Relaxed structures from a DFT study of these cases:
- N on Si's site near the interface of pseudomorphic Si0.75Ge0.25 on Si(001)
- N on Si's site with added H near the interface of pseudomorphic Si0.75Ge0.25 on Si(001)

They can include metastable forms and reference structures, such as a clean host or a free molecule. Learned potentials proposed many of the starting structures, and made any amorphous part.

A periodic cell (Ge30NSi209, net moment 1 μB), relaxed in r2SCAN:
240
Lattice="12.174 0 0 0 12.174 0 0 0 32.9198" pbc="T T T"
Si 7.917 0.593 0.686
Si 11.569 1.847 0.69
Si 3.041 3.027 0.706
Si 6.682 4.28 0.686
Ge 10.345 5.469 0.711
Si 1.831 6.678 0.705
Si 5.469 7.917 0.702
Ge 9.122 9.129 0.713
Ge 0.631 10.303 0.69
Si 4.271 11.559 0.713
Ge 0.015 0.021 2.09
Si 3.66 1.212 2.081
Ge 7.311 2.439 2.083
Si 10.971 3.628 2.105
Si 2.409 4.846 2.061
Si 6.107 6.103 2.055
Si 9.752 7.304 2.12
Si 1.232 8.476 2.108
Si 4.858 9.733 2.087
Si 8.474 10.974 2.09
Ge 4.249 5.498 3.442
Si 7.91 6.71 3.441
Si 1.863 0.612 3.472
Si 5.469 1.798 3.465
Si 9.163 3.029 3.479
Si 0.603 4.276 3.462
Si 11.58 7.896 3.479
Si 3.04 9.137 3.469
Si 6.67 10.353 3.465
Ge 10.307 11.569 3.501
Si 6.087 0.005 4.846
Si 3.613 7.323 4.848
Si 7.295 8.518 4.797
Si 10.973 9.712 4.837
Si 2.466 10.977 4.832
Si 9.719 1.246 4.9
Ge 1.208 2.438 4.876
Ge 4.868 3.629 4.882
Ge 8.531 4.879 4.859
Si 0.004 6.08 4.862
Si 7.885 0.647 6.233
Si 1.821 6.692 6.232
Ge 5.479 7.893 6.216
Ge 9.132 9.088 6.212
Ge 0.618 10.376 6.232
Si 4.259 11.623 6.211
Si 11.53 1.834 6.281
Si 3.027 3.058 6.292
Si 6.704 4.26 6.271
Si 10.378 5.473 6.259
Si 3.653 1.235 7.631
Si 7.298 2.448 7.633
Si 2.427 4.888 7.634
Si 6.077 6.061 7.637
Si 9.718 7.258 7.63
Si 1.208 8.509 7.594
Ge 4.882 9.798 7.614
Ge 8.535 10.984 7.627
Si 12.171 0.038 7.655
Si 10.95 3.662 7.652
Si 1.83 0.645 9.004
Si 5.47 1.869 8.996
Si 9.114 3.05 9.015
Si 0.607 4.283 9.011
Si 4.257 5.458 9.004
Si 7.898 6.664 8.99
Ge 11.551 7.93 9.012
Ge 3.005 9.157 9.013
Si 6.708 10.374 9.023
Si 10.37 11.591 9.037
Ge 6.114 0.05 10.402
Si 9.724 1.231 10.382
Si 1.247 2.474 10.371
Si 4.861 3.66 10.402
Si 8.47 4.864 10.381
Si 0.018 6.093 10.397
Ge 3.657 7.284 10.425
Ge 7.307 8.518 10.395
Si 10.949 9.777 10.423
Si 2.378 11.001 10.389
Si 7.945 0.67 11.815
Ge 11.582 1.824 11.754
Si 3.037 3.073 11.777
Si 6.667 4.287 11.79
Ge 10.31 5.533 11.75
Si 1.802 6.694 11.805
Si 5.492 7.891 11.819
Si 9.13 9.183 11.792
Si 0.604 10.361 11.781
Ge 4.218 11.593 11.787
Si 1.23 8.544 13.141
Si 3.603 1.258 13.167
Si 7.325 2.501 13.174
Ge 10.948 3.685 13.19
Si 2.442 4.889 13.164
Si 6.067 6.092 13.21
Si 9.688 7.362 13.159
Ge 4.873 9.724 13.212
Si 8.515 10.999 13.16
Si 0.005 12.163 13.165
Si 1.815 0.589 14.537
Ge 5.464 1.861 14.544
Si 0.642 4.279 14.526
Ge 11.543 7.975 14.527
Si 10.339 11.601 14.508
Si 9.103 3.145 14.593
Si 4.217 5.521 14.586
Si 7.899 6.732 14.557
Si 3.005 9.12 14.58
Si 6.729 10.381 14.571
Si 6.062 0 15.932
Ge 9.71 1.257 15.917
Ge 1.231 2.446 15.921
Si 4.873 3.714 15.943
Ge 0.018 6.09 15.931
Si 7.302 8.545 15.932
Si 10.919 9.821 15.91
Si 2.406 10.95 15.924
Si 8.553 4.98 15.995
Si 3.583 7.335 16
Si 7.859 0.631 17.296
Si 11.55 1.88 17.308
Si 3.073 3.083 17.31
Si 6.71 4.314 17.294
Si 5.466 7.937 17.287
Si 9.133 9.17 17.291
Si 0.56 10.38 17.289
Si 4.227 11.565 17.281
Si 10.391 5.604 17.408
Si 1.741 6.768 17.424
Si 12.143 0.04 18.635
Si 3.647 1.228 18.646
Si 7.299 2.469 18.646
Si 8.457 10.976 18.634
Si 10.968 3.699 18.671
Si 2.464 4.904 18.677
Si 6.181 6.149 18.658
Si 4.755 9.717 18.65
Si 10.012 7.557 18.784
Si 0.849 8.563 18.786
N 11.414 8.367 19.663
Si 1.818 0.593 19.997
Si 5.479 1.83 20.005
Si 9.141 3.042 20.005
Si 0.646 4.236 20.023
Si 4.325 5.506 20.013
Si 8.069 6.766 20.01
Si 2.877 9.088 20.011
Si 6.628 10.325 19.996
Si 10.321 11.544 19.97
Si 11.015 9.543 21.024
Si 9.742 1.194 21.353
Si 1.23 2.404 21.374
Si 4.881 3.655 21.366
Si 8.544 4.876 21.359
Si 3.636 7.302 21.363
Si 7.293 8.517 21.362
Si 2.438 10.946 21.363
Si 6.084 12.167 21.356
Si 0.054 5.945 21.474
Si 9.222 9.061 22.587
Si 0.568 10.232 22.587
Si 7.923 0.581 22.708
Si 11.567 1.789 22.713
Si 3.055 3.028 22.723
Si 6.714 4.253 22.715
Si 10.355 5.427 22.748
Si 5.471 7.9 22.716
Si 4.266 11.552 22.718
Si 1.854 6.658 22.753
Si 8.59 10.898 24
Si 12.153 12.08 24.002
Si 3.658 1.197 24.077
Si 7.316 2.411 24.071
Si 10.963 3.599 24.099
Si 2.451 4.832 24.105
Si 6.088 6.071 24.077
Si 9.752 7.283 24.055
Si 1.219 8.5 24.058
Si 4.88 9.725 24.075
Si 1.809 0.552 25.389
Si 5.489 1.803 25.432
Si 9.131 3.007 25.45
Si 0.613 4.23 25.447
Si 7.924 6.681 25.424
Si 11.571 7.891 25.427
Si 3.045 9.116 25.424
Si 6.744 10.311 25.39
Si 10.357 11.53 25.419
Si 4.278 5.451 25.452
Si 9.746 1.179 26.797
Si 1.215 2.384 26.778
Si 4.884 3.622 26.804
Si 8.526 4.849 26.792
Si 0.002 6.066 26.797
Si 3.654 7.288 26.789
Si 7.318 8.502 26.788
Si 10.964 9.714 26.793
Si 2.44 10.937 26.787
Si 6.118 12.139 26.768
Si 3.045 3.009 28.144
Si 5.484 7.897 28.145
Si 4.279 11.544 28.136
Si 7.918 0.582 28.158
Si 11.571 1.801 28.158
Si 6.704 4.241 28.163
Si 10.348 5.457 28.158
Si 1.83 6.68 28.154
Si 9.137 9.114 28.158
Si 0.617 10.33 28.154
Si 3.667 1.196 29.513
Si 7.31 2.412 29.522
Si 10.961 3.633 29.523
Si 2.438 4.846 29.506
Si 6.083 6.071 29.514
Si 9.737 7.284 29.517
Si 1.225 8.507 29.519
Si 4.878 9.72 29.508
Si 8.527 10.939 29.526
Si 0.011 12.154 29.52
Si 1.839 0.593 30.88
Si 5.481 1.814 30.89
Si 9.131 3.025 30.885
Si 0.619 4.25 30.88
Si 4.256 5.464 30.882
Si 7.904 6.685 30.876
Si 11.567 7.896 30.872
Si 3.058 9.114 30.878
Si 6.693 10.336 30.881
Si 10.356 11.559 30.881
Si 1.227 2.424 32.245
Si 8.499 4.855 32.232
Si 0.022 6.084 32.239
Si 7.277 8.504 32.239
Si 10.956 9.723 32.22
Si 2.477 10.948 32.236
Si 9.748 1.206 32.257
Si 4.861 3.642 32.254
Si 3.651 7.291 32.256
Si 6.09 12.161 32.254

A periodic cell (Ge30NSi209, charge +1), relaxed in r2SCAN:
240
Lattice="12.174 0 0 0 12.174 0 0 0 32.9198" pbc="T T T"
Si 7.922 0.603 0.686
Si 11.572 1.857 0.689
Si 3.047 3.036 0.708
Si 6.689 4.29 0.688
Ge 10.352 5.478 0.714
Si 1.838 6.688 0.706
Si 5.479 7.931 0.701
Ge 9.13 9.14 0.713
Ge 0.636 10.314 0.689
Si 4.277 11.569 0.711
Ge 0.016 0.028 2.088
Si 3.663 1.218 2.081
Ge 7.314 2.446 2.084
Si 10.974 3.635 2.106
Si 2.412 4.853 2.062
Si 6.111 6.112 2.054
Si 9.755 7.312 2.12
Si 1.234 8.483 2.107
Si 4.861 9.742 2.086
Si 8.476 10.981 2.089
Ge 4.254 5.5 3.441
Si 7.914 6.712 3.441
Si 1.866 0.613 3.47
Si 5.472 1.8 3.464
Si 9.166 3.031 3.479
Si 0.607 4.277 3.463
Si 11.584 7.897 3.478
Si 3.043 9.138 3.467
Si 6.673 10.354 3.464
Ge 10.309 11.57 3.499
Si 6.087 0.004 4.845
Si 3.611 7.32 4.846
Si 7.293 8.517 4.798
Si 10.972 9.711 4.834
Si 2.465 10.975 4.829
Si 9.72 1.245 4.899
Ge 1.208 2.436 4.875
Ge 4.868 3.627 4.881
Ge 8.531 4.878 4.859
Si 0.003 6.078 4.861
Si 7.885 0.641 6.231
Si 1.82 6.682 6.231
Ge 5.477 7.881 6.214
Ge 9.133 9.081 6.21
Ge 0.618 10.369 6.228
Si 4.259 11.615 6.207
Si 11.532 1.827 6.279
Si 3.029 3.049 6.29
Si 6.704 4.251 6.27
Si 10.379 5.465 6.259
Si 3.651 1.223 7.629
Si 7.297 2.438 7.633
Si 2.421 4.875 7.633
Si 6.071 6.048 7.638
Si 9.714 7.248 7.628
Si 1.202 8.498 7.588
Ge 4.876 9.785 7.608
Ge 8.532 10.975 7.623
Si 12.169 0.028 7.651
Si 10.949 3.65 7.651
Si 1.828 0.628 9.002
Si 5.469 1.849 8.995
Si 9.115 3.031 9.014
Si 0.607 4.263 9.013
Si 4.251 5.436 9.005
Si 7.894 6.647 8.987
Ge 11.548 7.914 9.01
Ge 2.998 9.141 9.005
Si 6.704 10.353 9.012
Si 10.37 11.575 9.032
Ge 6.107 0.022 10.394
Si 9.725 1.21 10.383
Si 1.244 2.449 10.376
Si 4.847 3.631 10.404
Si 8.465 4.844 10.375
Si 0.014 6.074 10.393
Ge 3.642 7.266 10.415
Ge 7.299 8.5 10.39
Si 10.942 9.759 10.418
Si 2.368 10.98 10.384
Ge 10.308 5.505 11.745
Si 7.944 0.625 11.802
Ge 11.583 1.792 11.763
Si 3.03 3.033 11.793
Si 6.66 4.257 11.777
Si 1.797 6.667 11.805
Si 5.477 7.873 11.807
Si 9.124 9.159 11.786
Si 0.595 10.338 11.779
Ge 4.209 11.571 11.778
Si 7.301 2.451 13.14
Si 9.683 7.335 13.145
Si 1.223 8.519 13.135
Si 3.585 1.208 13.189
Ge 10.946 3.659 13.187
Si 2.433 4.86 13.166
Si 6.044 6.065 13.184
Ge 4.853 9.701 13.203
Si 8.52 10.966 13.169
Si 0 12.127 13.18
Ge 5.461 1.82 14.539
Si 9.085 3.062 14.544
Si 0.639 4.249 14.538
Si 7.882 6.7 14.52
Ge 11.536 7.94 14.52
Si 10.345 11.553 14.535
Si 1.799 0.527 14.576
Si 4.213 5.494 14.584
Si 2.99 9.1 14.58
Si 6.712 10.363 14.558
Ge 9.707 1.219 15.925
Ge 1.22 2.408 15.93
Si 4.85 3.671 15.928
Si 8.465 4.886 15.897
Ge 0.016 6.075 15.935
Si 7.255 8.5 15.893
Si 10.941 9.762 15.938
Si 6.063 12.145 15.942
Si 3.564 7.314 15.984
Si 2.378 10.877 15.988
Si 7.871 0.584 17.314
Si 11.551 1.828 17.322
Si 3.065 3.047 17.31
Si 6.682 4.254 17.285
Si 10.329 5.421 17.27
Si 5.441 7.921 17.279
Si 9.095 9.157 17.256
Si 4.226 11.547 17.291
Si 1.752 6.737 17.439
Si 0.539 10.271 17.409
Si 9.498 7.22 18.469
Si 6.059 6.085 18.615
Si 12.166 0.004 18.663
Si 3.652 1.215 18.655
Si 7.299 2.428 18.653
Si 10.951 3.649 18.676
Si 2.444 4.869 18.661
Si 4.825 9.73 18.654
Si 8.499 10.937 18.671
Si 1 8.462 18.964
Si 1.81 0.668 20.016
Si 5.478 1.825 20.016
Si 9.144 2.979 20.015
Si 0.574 4.421 20.003
Si 4.263 5.498 20.03
Si 7.883 6.662 20.034
Si 3.001 9.15 20.044
Si 6.668 10.325 20.016
Si 10.398 11.413 19.999
N 11.899 8.03 20.252
Si 0.001 6.446 21.205
Si 11.168 9.459 21.209
Si 6.105 -0.001 21.37
Si 9.782 1.12 21.36
Si 1.197 2.538 21.358
Si 4.884 3.663 21.371
Si 8.55 4.832 21.365
Si 3.679 7.338 21.389
Si 7.326 8.516 21.373
Si 2.455 11.012 21.384
Si 10.402 5.59 22.619
Si 9.248 9.065 22.627
Si 7.943 0.59 22.718
Si 11.579 1.838 22.706
Si 3.047 3.07 22.72
Si 6.716 4.259 22.73
Si 1.824 6.745 22.701
Si 5.511 7.918 22.744
Si 0.631 10.331 22.697
Si 4.286 11.586 22.737
Si 10.992 3.718 24.003
Si 8.603 10.918 24.015
Si 0.012 -0.001 24.054
Si 3.666 1.24 24.08
Si 7.334 2.429 24.074
Si 2.427 4.899 24.06
Si 6.108 6.086 24.092
Si 9.754 7.303 24.087
Si 1.255 8.547 24.098
Si 4.899 9.752 24.088
Si 1.84 0.607 25.425
Si 5.5 1.836 25.434
Si 9.168 3.086 25.397
Si 0.617 4.275 25.424
Si 4.263 5.492 25.429
Si 7.931 6.698 25.45
Si 11.589 7.924 25.438
Si 6.759 10.338 25.405
Si 10.374 11.571 25.426
Si 3.078 9.145 25.456
Si 9.765 1.244 26.767
Si 1.226 2.441 26.782
Si 4.879 3.662 26.79
Si 8.538 4.871 26.801
Si 0.013 6.095 26.799
Si 3.672 7.311 26.805
Si 7.329 8.527 26.801
Si 10.978 9.75 26.799
Si 2.458 10.971 26.803
Si 6.126 12.171 26.772
Si 7.936 0.63 28.139
Si 3.055 3.048 28.148
Si 4.294 11.571 28.149
Si 11.581 1.835 28.153
Si 6.704 4.266 28.156
Si 10.361 5.482 28.163
Si 1.842 6.702 28.16
Si 5.5 7.918 28.159
Si 9.152 9.142 28.163
Si 0.63 10.356 28.161
Si 0.018 0.009 29.517
Si 3.672 1.225 29.514
Si 7.311 2.439 29.518
Si 10.969 3.656 29.527
Si 2.449 4.873 29.518
Si 6.096 6.09 29.521
Si 9.748 7.308 29.521
Si 1.234 8.529 29.523
Si 4.888 9.743 29.515
Si 8.539 10.977 29.514
Si 1.845 0.614 30.88
Si 5.487 1.833 30.891
Si 9.135 3.045 30.883
Si 0.627 4.267 30.885
Si 4.269 5.484 30.889
Si 7.917 6.703 30.88
Si 11.577 7.913 30.875
Si 3.067 9.131 30.882
Si 6.709 10.361 30.877
Si 10.364 11.581 30.879
Si 1.232 2.439 32.248
Si 8.506 4.87 32.235
Si 0.028 6.099 32.242
Si 7.287 8.524 32.236
Si 10.962 9.741 32.218
Si 2.481 10.965 32.235
Si 6.095 0.003 32.253
Si 9.75 1.224 32.255
Si 4.867 3.658 32.258
Si 3.659 7.308 32.26

A periodic cell (Ge30NSi209, charge +1), relaxed in r2SCAN:
240
Lattice="12.174 0 0 0 12.174 0 0 0 32.9198" pbc="T T T"
Si 7.913 0.601 0.683
Si 11.563 1.855 0.686
Si 3.038 3.034 0.705
Si 6.68 4.287 0.684
Ge 10.343 5.475 0.71
Si 1.829 6.686 0.704
Si 5.469 7.927 0.698
Ge 9.12 9.137 0.709
Ge 0.628 10.312 0.687
Si 4.268 11.567 0.709
Ge 0.011 0.028 2.087
Si 3.659 1.217 2.079
Ge 7.309 2.445 2.082
Si 10.969 3.634 2.104
Si 2.408 4.852 2.061
Si 6.106 6.11 2.052
Si 9.75 7.311 2.118
Si 1.23 8.482 2.106
Si 4.856 9.74 2.084
Si 8.472 10.98 2.087
Ge 4.25 5.5 3.441
Si 7.91 6.711 3.439
Si 1.862 0.613 3.47
Si 5.469 1.8 3.463
Si 9.163 3.03 3.479
Si 0.603 4.277 3.462
Si 11.58 7.897 3.478
Si 3.04 9.138 3.468
Si 6.669 10.354 3.463
Ge 10.306 11.57 3.499
Si 6.088 0.005 4.845
Si 3.613 7.322 4.847
Si 7.294 8.517 4.797
Si 10.973 9.712 4.835
Si 2.466 10.977 4.83
Si 9.721 1.245 4.9
Ge 1.209 2.438 4.876
Ge 4.869 3.628 4.881
Ge 8.531 4.879 4.859
Si 0.004 6.079 4.862
Si 7.887 0.642 6.232
Si 1.823 6.685 6.233
Ge 5.479 7.886 6.217
Ge 9.134 9.083 6.211
Ge 0.62 10.37 6.231
Si 4.261 11.618 6.21
Si 11.535 1.827 6.281
Si 3.031 3.052 6.293
Si 6.706 4.254 6.271
Si 10.381 5.466 6.259
Si 3.657 1.227 7.633
Si 7.302 2.441 7.634
Si 2.429 4.88 7.636
Si 6.077 6.052 7.639
Si 9.72 7.251 7.629
Si 1.21 8.502 7.593
Ge 4.885 9.79 7.613
Ge 8.538 10.977 7.625
Si 0.003 0.029 7.656
Si 10.954 3.653 7.652
Si 1.838 0.629 9.009
Si 5.476 1.857 8.999
Si 9.121 3.036 9.016
Si 0.612 4.267 9.014
Si 4.259 5.443 9.009
Si 7.901 6.652 8.989
Ge 11.555 7.918 9.011
Ge 3.009 9.145 9.012
Si 6.712 10.362 9.021
Si 10.375 11.578 9.035
Ge 6.121 0.035 10.403
Si 9.73 1.215 10.385
Si 1.253 2.455 10.377
Si 4.862 3.641 10.409
Si 8.476 4.85 10.377
Si 0.024 6.079 10.396
Ge 3.66 7.272 10.425
Ge 7.312 8.506 10.394
Si 10.954 9.764 10.421
Si 2.388 10.984 10.396
Ge 10.317 5.514 11.748
Si 7.954 0.645 11.818
Ge 11.59 1.799 11.761
Si 3.04 3.042 11.79
Si 6.676 4.268 11.787
Si 1.808 6.673 11.805
Si 5.498 7.876 11.818
Si 9.137 9.165 11.791
Si 0.609 10.342 11.783
Ge 4.233 11.571 11.795
Si 1.239 8.524 13.139
Si 3.604 1.221 13.187
Si 7.329 2.477 13.167
Ge 10.953 3.664 13.188
Si 2.447 4.866 13.166
Si 6.077 6.075 13.201
Si 9.696 7.343 13.155
Ge 4.897 9.704 13.226
Si 8.527 10.974 13.17
Si 0.011 12.134 13.177
Ge 5.475 1.833 14.545
Si 0.648 4.25 14.528
Ge 11.553 7.949 14.525
Si 10.349 11.567 14.526
Si 1.813 0.541 14.564
Si 9.107 3.111 14.584
Si 4.233 5.493 14.575
Si 7.909 6.712 14.553
Si 3.015 9.102 14.576
Si 6.759 10.349 14.599
Ge 9.712 1.229 15.918
Ge 1.234 2.415 15.926
Si 4.879 3.688 15.937
Ge 0.026 6.068 15.929
Si 10.936 9.78 15.93
Si 6.075 12.15 15.938
Si 8.539 4.945 15.972
Si 3.618 7.319 15.972
Si 7.349 8.505 15.969
Si 2.403 10.892 15.966
Si 7.872 0.599 17.307
Si 11.555 1.832 17.307
Si 3.08 3.056 17.302
Si 6.712 4.284 17.292
Si 5.481 7.921 17.286
Si 4.235 11.552 17.286
Si 10.386 5.526 17.374
Si 1.788 6.72 17.387
Si 9.197 9.12 17.359
Si 0.544 10.305 17.357
Si 3.653 1.218 18.647
Si 7.302 2.442 18.648
Si 6.159 6.122 18.645
Si 4.791 9.716 18.642
Si 12.155 0.006 18.652
Si 10.962 3.653 18.659
Si 2.478 4.881 18.66
Si 8.477 10.942 18.652
Si 9.995 7.393 18.835
Si 0.962 8.45 18.836
Si 1.803 0.66 19.999
Si 5.478 1.829 20.008
Si 9.146 2.999 20.007
Si 0.595 4.375 19.98
Si 4.313 5.511 20.013
Si 8.019 6.716 20.029
N 11.565 7.917 20
Si 2.935 9.125 20.031
Si 6.641 10.319 20.009
Si 10.354 11.456 19.978
Si 12.09 6.35 21.17
Si 11.036 9.483 21.171
Si 9.757 1.143 21.36
Si 1.193 2.513 21.358
Si 4.873 3.663 21.361
Si 8.525 4.84 21.362
Si 3.655 7.327 21.366
Si 7.295 8.508 21.368
Si 2.427 10.998 21.363
Si 6.083 12.169 21.359
Si 10.36 5.552 22.639
Si 1.769 6.762 22.644
Si 9.182 9.072 22.645
Si 0.593 10.282 22.64
Si 7.917 0.592 22.711
Si 11.562 1.828 22.7
Si 3.034 3.064 22.709
Si 6.695 4.257 22.723
Si 5.475 7.916 22.732
Si 4.26 11.577 22.722
Si 10.975 3.693 24.018
Si 2.38 4.901 24.022
Si 8.572 10.931 24.026
Si 12.15 12.14 24.019
Si 3.644 1.231 24.068
Si 7.309 2.427 24.069
Si 6.079 6.085 24.08
Si 9.731 7.298 24.079
Si 1.22 8.535 24.079
Si 4.873 9.748 24.078
Si 1.811 0.584 25.397
Si 5.476 1.828 25.427
Si 9.141 3.074 25.398
Si 0.599 4.269 25.42
Si 4.223 5.494 25.402
Si 7.905 6.693 25.44
Si 11.563 7.916 25.431
Si 3.049 9.138 25.438
Si 6.728 10.335 25.404
Si 10.353 11.564 25.423
Si 9.749 1.238 26.767
Si 1.205 2.423 26.764
Si 4.847 3.661 26.769
Si 8.516 4.868 26.793
Si 12.167 6.089 26.795
Si 3.646 7.307 26.791
Si 7.308 8.524 26.795
Si 10.959 9.743 26.795
Si 2.435 10.962 26.791
Si 6.103 12.168 26.771
Si 7.918 0.622 28.135
Si 11.566 1.832 28.148
Si 3.034 3.036 28.135
Si 6.677 4.263 28.142
Si 5.477 7.912 28.148
Si 4.271 11.564 28.142
Si 10.341 5.477 28.156
Si 1.822 6.697 28.154
Si 9.132 9.137 28.157
Si 0.612 10.35 28.155
Si 0.004 0.005 29.512
Si 3.657 1.219 29.508
Si 7.292 2.437 29.508
Si 10.955 3.654 29.522
Si 2.431 4.865 29.507
Si 6.077 6.086 29.512
Si 9.733 7.304 29.516
Si 1.22 8.525 29.519
Si 4.872 9.737 29.507
Si 8.524 10.972 29.511
Si 1.831 0.61 30.876
Si 5.473 1.828 30.885
Si 9.119 3.042 30.875
Si 0.613 4.263 30.88
Si 4.252 5.476 30.881
Si 7.901 6.698 30.873
Si 11.563 7.91 30.871
Si 3.053 9.127 30.878
Si 6.693 10.356 30.871
Si 10.351 11.577 30.875
Si 6.085 0 32.248
Si 9.739 1.222 32.249
Si 1.221 2.437 32.245
Si 8.495 4.868 32.23
Si 0.018 6.097 32.239
Si 7.276 8.52 32.231
Si 10.952 9.739 32.215
Si 2.471 10.962 32.232
Si 4.857 3.654 32.253
Si 3.648 7.302 32.255
